Relaxed structures: Ni3Al4 with Fe on 7 of 24 Ni sites

The cell and atoms relaxed within their starting symmetry. The learned potential PET-MAD chose the sites of any additives.

The crystal (Al32Fe7Ni17), relaxed in r2SCAN:
56
Lattice="9.8379 0.0094 -0.0195 -3.2704 9.2751 0.021 -3.2997 -4.6297 8.0201" pbc="T T T"
Al 1.609 2.347 0.039
Al 8.199 4.637 -0.005
Al -3.271 9.27 0.023
Ni 7.389 0.002 0.079
Ni 4.022 2.298 0.058
Al 0.057 6.917 0.081
Ni -2.361 6.985 0.091
Fe 5.733 1.258 1.945
Al 0.066 3.361 1.905
Al 1.625 5.857 1.902
Ni 5.755 8.045 1.949
Al 1.686 -1.072 2.017
Al 3.23 1.085 2.001
Ni -2.365 3.421 2.022
Ni 2.55 3.499 2.046
Al 4.979 3.576 2.005
Al 6.499 5.732 2.008
Fe 4.032 5.865 2.01
Al 6.505 -1.1 2.057
Al -1.612 1.113 2.077
Fe -0.857 5.727 2.138
Fe 0.749 4.68 3.794
Al 4.974 -0.02 3.934
Al -1.649 -2.312 4.012
Al 3.264 -2.258 4.046
Ni 0.804 -2.215 3.956
Al -0.069 0.046 3.95
Ni 4.082 2.242 3.962
Al -3.285 2.309 4.029
Al 1.638 2.347 4.017
Ni 2.437 0.039 4.11
Ni -0.817 2.413 4.052
Al 3.329 4.611 4.07
Al -1.776 4.664 4.138
Ni 2.461 6.879 4.061
Al 4.87 3.527 5.945
Fe -0.746 -1.207 6.012
Al -3.226 -1.077 6.017
Fe 4.18 -1.101 5.967
Al -1.699 1.087 6.016
Ni 0.736 1.162 5.958
Ni 5.644 1.233 6.019
Al 0.02 3.591 5.998
Al 1.552 5.74 5.994
Al -3.241 5.762 5.991
Ni -2.493 -3.401 6.069
Al 1.694 -1.177 6.084
Al 3.225 1.201 6.091
Fe -2.485 3.391 6.089
Ni 5.643 -2.354 7.943
Al 3.214 -2.262 7.938
Al 0.005 0.016 8.015
Al 1.68 2.293 7.963
Ni -0.741 2.369 7.959
Ni -4.126 4.634 7.951
Al -1.653 4.65 8.028
